Relaxed crystal structures

Li2GaAlO4 (C2/m), relaxed in r2SCAN:
{"group": "C2/m", "cell": {"a": 9.668, "b": 2.851, "c": 4.951, "beta": 99.79}, "sites": [["Ga", "2a", 0, 0, 0], ["Al", "2d", 0, 0.5, 0.5], ["Li", "4i", 0.7503, 0, 0.2537], ["O", "4i", 0.3889, 0, 0.1391], ["O", "4i", 0.1087, 0, 0.3782]]}

Li5Ga2Al3O10 (C2/m), relaxed in r2SCAN:
{"group": "C2/m", "cell": {"a": 4.927, "b": 14.21, "c": 5.032, "beta": 109.06}, "sites": [["Ga", "4g", 0, 0.3991, 0], ["Al", "2a", 0, 0, 0], ["Al", "4g", 0, 0.1998, 0], ["Li", "2d", 0, 0.5, 0.5], ["Li", "4h", 0, 0.1006, 0.5], ["Li", "4h", 0, 0.2992, 0.5], ["O", "4i", 0.2489, 0.5, 0.222], ["O", "8j", 0.2447, 0.2965, 0.2176], ["O", "8j", 0.2301, 0.0998, 0.2185]]}

Li5Ga2Al3O10 (P-1), relaxed in r2SCAN:
{"group": "P-1", "cell": {"a": 4.927, "b": 7.519, "c": 5.031, "alpha": 102.32, "beta": 80.62, "gamma": 70.87}, "sites": [["Ga", "2i", 0.6007, 0.7983, 0.0008], ["Al", "1a", 0, 0, 0], ["Al", "2i", 0.8002, 0.3996, 0.0001], ["Li", "1g", 0, 0.5, 0.5], ["Li", "2i", 0.1963, 0.1007, 0.4998], ["Li", "2i", 0.6007, 0.3015, 0.5002], ["O", "2i", 0.6153, 0.0449, 0.2234], ["O", "2i", 0.8177, 0.6364, 0.2186], ["O", "2i", 0.4105, 0.4505, 0.2175], ["O", "2i", 0.9999, 0.243, 0.2174], ["O", "2i", 0.1988, 0.844, 0.2176]]}
